Relaxed structures from a DFT study of CCHCHCHCCHCHC adsorbed on Rh(111) precovered with 3.0 I per nm²

They can include metastable forms and reference structures, such as a clean host or a free molecule. Learned potentials proposed many of the starting structures, and made any amorphous part.

A slab (C8H5I3Rh64), relaxed in rev-vdW-DF2 with the first 32 atoms held:
80
Lattice="10.7803 0 0 -5.3901 9.336 0 0 0 22.5" pbc="T T F"
Rh 0 1.556 6
Rh 2.695 1.556 6
Rh 5.39 1.556 6
Rh 8.085 1.556 6
Rh -1.347 3.89 6
Rh 1.347 3.89 6
Rh 4.043 3.89 6
Rh 6.738 3.89 6
Rh -2.695 6.224 6
Rh 0 6.224 6
Rh 2.695 6.224 6
Rh 5.39 6.224 6
Rh -4.043 8.558 6
Rh -1.348 8.558 6
Rh 1.348 8.558 6
Rh 4.043 8.558 6
Rh 1.347 0.778 8.2
Rh 4.043 0.778 8.2
Rh 6.738 0.778 8.2
Rh 9.433 0.778 8.2
Rh 0 3.112 8.2
Rh 2.695 3.112 8.2
Rh 5.39 3.112 8.2
Rh 8.085 3.112 8.2
Rh -1.347 5.446 8.2
Rh 1.347 5.446 8.2
Rh 4.043 5.446 8.2
Rh 6.738 5.446 8.2
Rh -2.695 7.78 8.2
Rh 0 7.78 8.2
Rh 2.695 7.78 8.2
Rh 5.39 7.78 8.2
Rh 2.694 0.004 10.364
Rh 5.386 0.009 10.354
Rh 8.081 0.011 10.371
Rh 10.773 0.006 10.359
Rh -1.332 2.34 10.363
Rh 4.047 2.333 10.381
Rh 6.733 2.349 10.384
Rh 1.348 2.351 10.373
Rh -0.016 4.664 10.386
Rh 2.695 4.669 10.366
Rh 5.4 4.653 10.372
Rh 8.073 4.669 10.371
Rh -1.353 6.997 10.382
Rh 1.341 7.004 10.366
Rh 4.039 6.994 10.37
Rh 6.731 7.003 10.391
Rh 8.037 1.517 12.544
Rh 2.717 1.595 12.548
Rh 1.36 3.895 12.548
Rh -0.029 6.238 12.541
Rh 2.69 6.271 12.545
Rh 4.024 8.535 12.507
Rh -4.043 8.568 12.545
Rh -1.358 8.55 12.546
Rh 5.355 1.533 12.551
Rh 4.003 3.884 12.611
Rh -2.705 6.294 12.579
Rh 5.371 6.308 12.6
Rh 1.36 8.571 12.567
Rh 0.014 1.54 12.664
Rh -1.377 3.964 12.691
Rh 6.721 3.861 12.793
C 9.424 2.295 13.755
C 5.257 4.704 13.822
C 8.133 4.439 14.239
C 8.37 2.067 14.684
I 1.369 5.428 14.745
C -2.829 5.813 14.704
I 1.493 0.764 14.821
C 5.415 5.715 14.819
I -0.015 9.286 14.774
C 7.6 3.267 14.876
C 6.672 6.287 15.123
H -1.963 6.296 15.173
H 8.299 1.2 15.344
H 4.535 6.076 15.36
H 6.847 3.342 15.668
H -4.121 7.188 15.743

A slab (C8H5I3Rh64), relaxed in rev-vdW-DF2 with the first 32 atoms held:
80
Lattice="10.7803 0 0 -5.3901 9.336 0 0 0 22.5" pbc="T T F"
Rh 0 1.556 6
Rh 2.695 1.556 6
Rh 5.39 1.556 6
Rh 8.085 1.556 6
Rh -1.347 3.89 6
Rh 1.347 3.89 6
Rh 4.043 3.89 6
Rh 6.738 3.89 6
Rh -2.695 6.224 6
Rh 0 6.224 6
Rh 2.695 6.224 6
Rh 5.39 6.224 6
Rh -4.043 8.558 6
Rh -1.348 8.558 6
Rh 1.348 8.558 6
Rh 4.043 8.558 6
Rh 1.347 0.778 8.2
Rh 4.043 0.778 8.2
Rh 6.738 0.778 8.2
Rh 9.433 0.778 8.2
Rh 0 3.112 8.2
Rh 2.695 3.112 8.2
Rh 5.39 3.112 8.2
Rh 8.085 3.112 8.2
Rh -1.347 5.446 8.2
Rh 1.347 5.446 8.2
Rh 4.043 5.446 8.2
Rh 6.738 5.446 8.2
Rh -2.695 7.78 8.2
Rh 0 7.78 8.2
Rh 2.695 7.78 8.2
Rh 5.39 7.78 8.2
Rh 2.7 0.003 10.368
Rh 5.388 0.006 10.356
Rh -1.331 2.331 10.356
Rh 4.055 2.341 10.382
Rh 1.363 2.352 10.36
Rh 6.728 2.35 10.38
Rh -0.02 4.66 10.398
Rh 2.704 4.671 10.377
Rh 5.389 4.665 10.351
Rh 8.071 4.671 10.379
Rh -4.041 7.012 10.395
Rh -1.367 6.984 10.418
Rh 1.344 6.999 10.37
Rh 4.043 6.994 10.378
Rh 2.692 9.325 10.358
Rh 5.39 9.334 10.367
Rh 2.73 1.604 12.531
Rh 8.029 1.562 12.517
Rh 1.353 3.867 12.546
Rh -0.024 6.218 12.543
Rh 2.704 6.278 12.536
Rh 5.382 6.312 12.547
Rh -1.352 8.554 12.547
Rh 0.02 1.549 12.644
Rh 5.385 1.558 12.554
Rh 4.056 3.906 12.634
Rh -4.004 8.571 12.56
Rh 1.332 8.558 12.559
Rh -1.338 3.866 12.657
Rh 6.781 3.868 12.712
Rh -2.7 6.29 12.727
Rh 4.024 8.557 12.651
C 9.384 0.788 13.818
C 5.381 4.707 13.827
C 8.092 4.131 14.265
C 8.597 1.678 14.585
C -1.784 3.112 14.678
I 1.426 5.423 14.741
C -2.628 5.497 14.748
C 5.63 5.843 14.651
I 1.604 0.944 14.846
I -0.034 9.28 14.774
C 6.992 6.301 14.871
H 4.833 6.309 15.24
H 7.829 1.314 15.28
H -1.733 5.816 15.299
H -0.974 3.373 15.38
H -3.677 7.256 15.389

A slab (C8H5I3Rh64), relaxed in rev-vdW-DF2 with the first 32 atoms held:
80
Lattice="10.7803 0 0 -5.3901 9.336 0 0 0 22.5" pbc="T T F"
Rh 0 1.556 6
Rh 2.695 1.556 6
Rh 5.39 1.556 6
Rh 8.085 1.556 6
Rh -1.347 3.89 6
Rh 1.347 3.89 6
Rh 4.043 3.89 6
Rh 6.738 3.89 6
Rh -2.695 6.224 6
Rh 0 6.224 6
Rh 2.695 6.224 6
Rh 5.39 6.224 6
Rh -4.043 8.558 6
Rh -1.348 8.558 6
Rh 1.348 8.558 6
Rh 4.043 8.558 6
Rh 1.347 0.778 8.2
Rh 4.043 0.778 8.2
Rh 6.738 0.778 8.2
Rh 9.433 0.778 8.2
Rh 0 3.112 8.2
Rh 2.695 3.112 8.2
Rh 5.39 3.112 8.2
Rh 8.085 3.112 8.2
Rh -1.347 5.446 8.2
Rh 1.347 5.446 8.2
Rh 4.043 5.446 8.2
Rh 6.738 5.446 8.2
Rh -2.695 7.78 8.2
Rh 0 7.78 8.2
Rh 2.695 7.78 8.2
Rh 5.39 7.78 8.2
Rh 4.059 2.306 10.346
Rh 5.388 4.673 10.333
Rh 8.074 0.027 10.407
Rh 1.343 2.34 10.356
Rh 6.734 2.336 10.37
Rh 9.419 2.325 10.373
Rh -2.707 4.692 10.358
Rh -0.017 4.676 10.384
Rh 2.68 4.681 10.357
Rh -1.35 6.997 10.393
Rh 1.345 7.011 10.375
Rh 4.027 6.997 10.383
Rh 6.737 6.996 10.366
Rh -2.686 9.332 10.368
Rh 0.001 9.327 10.394
Rh 5.389 9.332 10.383
Rh 2.701 1.572 12.54
Rh -1.315 3.846 12.529
Rh 1.306 3.889 12.542
Rh 3.974 3.896 12.478
Rh -4.093 8.542 12.54
Rh 4.045 8.598 12.53
Rh 0.004 1.521 12.567
Rh 5.347 1.615 12.64
Rh 6.675 3.851 12.6
Rh 0.033 6.223 12.555
Rh 5.352 6.25 12.601
Rh -1.337 8.61 12.554
Rh 1.356 8.574 12.558
Rh -2.694 6.199 12.713
Rh 8.09 1.521 12.779
Rh 2.729 6.228 12.836
C 8.064 4.56 13.78
C 4.194 5.266 13.864
C 5.989 2.813 14.252
C -1.949 3.735 14.64
C 7.068 1.899 14.672
C 8.421 2.34 14.823
I 1.437 2.375 14.768
I -2.744 7.943 14.779
I 1.196 7.088 14.851
C 4.422 4.619 15.121
H 6.788 0.987 15.214
C 5.207 3.487 15.266
H -1.173 4.148 15.292
H 9.099 1.704 15.398
H 3.905 5.007 16.007
H 5.286 3.077 16.283

A slab (C8H5I3Rh64), relaxed in rev-vdW-DF2 with the first 32 atoms held:
80
Lattice="10.7803 0 0 -5.3901 9.336 0 0 0 22.5" pbc="T T F"
Rh 0 1.556 6
Rh 2.695 1.556 6
Rh 5.39 1.556 6
Rh 8.085 1.556 6
Rh -1.347 3.89 6
Rh 1.347 3.89 6
Rh 4.043 3.89 6
Rh 6.738 3.89 6
Rh -2.695 6.224 6
Rh 0 6.224 6
Rh 2.695 6.224 6
Rh 5.39 6.224 6
Rh -4.043 8.558 6
Rh -1.348 8.558 6
Rh 1.348 8.558 6
Rh 4.043 8.558 6
Rh 1.347 0.778 8.2
Rh 4.043 0.778 8.2
Rh 6.738 0.778 8.2
Rh 9.433 0.778 8.2
Rh 0 3.112 8.2
Rh 2.695 3.112 8.2
Rh 5.39 3.112 8.2
Rh 8.085 3.112 8.2
Rh -1.347 5.446 8.2
Rh 1.347 5.446 8.2
Rh 4.043 5.446 8.2
Rh 6.738 5.446 8.2
Rh -2.695 7.78 8.2
Rh 0 7.78 8.2
Rh 2.695 7.78 8.2
Rh 5.39 7.78 8.2
Rh 5.405 4.668 10.344
Rh 8.088 0.007 10.38
Rh -1.33 2.322 10.408
Rh 1.339 2.328 10.357
Rh 4.041 2.322 10.356
Rh 6.744 2.325 10.355
Rh -0.011 4.678 10.353
Rh 2.699 4.682 10.364
Rh 8.081 4.669 10.369
Rh -4.022 7.002 10.377
Rh -1.358 7.017 10.363
Rh 1.332 7.008 10.377
Rh 4.045 7.033 10.373
Rh -2.706 9.319 10.359
Rh -0.011 9.33 10.39
Rh 5.375 9.322 10.416
Rh 5.382 1.56 12.537
Rh 2.696 1.653 12.518
Rh -1.337 3.871 12.535
Rh 1.353 3.929 12.503
Rh 4.019 3.906 12.51
Rh 6.709 3.87 12.539
Rh 5.291 6.137 12.533
Rh 1.314 8.565 12.542
Rh 8.093 1.563 12.563
Rh -2.687 6.181 12.642
Rh -0.003 6.248 12.559
Rh 2.675 6.196 12.565
Rh 0.004 1.637 12.679
Rh -1.353 8.597 12.651
Rh 4.06 8.595 12.745
Rh -4.088 8.531 12.779
C 2.727 0.116 13.835
C 6.658 6.76 13.785
C 5.398 8.908 14.362
C 2.467 1.27 14.638
C -0.074 0.99 14.707
C 1.113 1.77 14.815
I 6.648 2.356 14.77
I -1.096 5.228 14.827
I 2.183 7.54 14.817
C 6.115 6.749 15.111
H 9.817 1.353 15.24
H 3.265 1.749 15.215
H 1.023 2.759 15.277
C 5.448 7.907 15.409
H 6.209 5.886 15.774
H 4.986 8.099 16.383

A slab (I3Rh64), relaxed in rev-vdW-DF2 with the first 32 atoms held:
67
Lattice="10.7803 0 0 -5.3901 9.336 0 0 0 22.5" pbc="T T F"
Rh 0 1.556 6
Rh 2.695 1.556 6
Rh 5.39 1.556 6
Rh 8.085 1.556 6
Rh -1.347 3.89 6
Rh 1.347 3.89 6
Rh 4.043 3.89 6
Rh 6.738 3.89 6
Rh -2.695 6.224 6
Rh 0 6.224 6
Rh 2.695 6.224 6
Rh 5.39 6.224 6
Rh -4.043 8.558 6
Rh -1.348 8.558 6
Rh 1.348 8.558 6
Rh 4.043 8.558 6
Rh 1.347 0.778 8.2
Rh 4.043 0.778 8.2
Rh 6.738 0.778 8.2
Rh 9.433 0.778 8.2
Rh 0 3.112 8.2
Rh 2.695 3.112 8.2
Rh 5.39 3.112 8.2
Rh 8.085 3.112 8.2
Rh -1.347 5.446 8.2
Rh 1.347 5.446 8.2
Rh 4.043 5.446 8.2
Rh 6.738 5.446 8.2
Rh -2.695 7.78 8.2
Rh 0 7.78 8.2
Rh 2.695 7.78 8.2
Rh 5.39 7.78 8.2
Rh 5.385 0.003 10.368
Rh 10.777 0.001 10.365
Rh 1.349 2.336 10.381
Rh 4.034 2.327 10.39
Rh 6.727 2.331 10.367
Rh 9.434 2.329 10.37
Rh 0.002 4.676 10.364
Rh 2.687 4.671 10.368
Rh 5.382 4.668 10.354
Rh 8.081 4.67 10.354
Rh -4.044 7.014 10.372
Rh -1.339 7.01 10.389
Rh 1.345 7.008 10.383
Rh 4.031 7.001 10.377
Rh -2.695 9.332 10.378
Rh 2.686 9.329 10.368
Rh 8.089 1.575 12.513
Rh -1.396 3.893 12.521
Rh 1.339 3.871 12.541
Rh 4.072 3.899 12.527
Rh 6.734 3.907 12.521
Rh -2.717 6.21 12.525
Rh 5.397 6.216 12.52
Rh 4.028 8.55 12.525
Rh -0.063 1.582 12.556
Rh 2.704 1.584 12.554
Rh 5.391 1.601 12.571
Rh -0.053 6.221 12.559
Rh 2.746 6.239 12.568
Rh -4.056 8.505 12.563
Rh -1.358 8.542 12.576
Rh 1.372 8.571 12.573
I 5.433 0.063 14.736
I 1.259 0.765 14.699
I 1.358 5.407 14.704
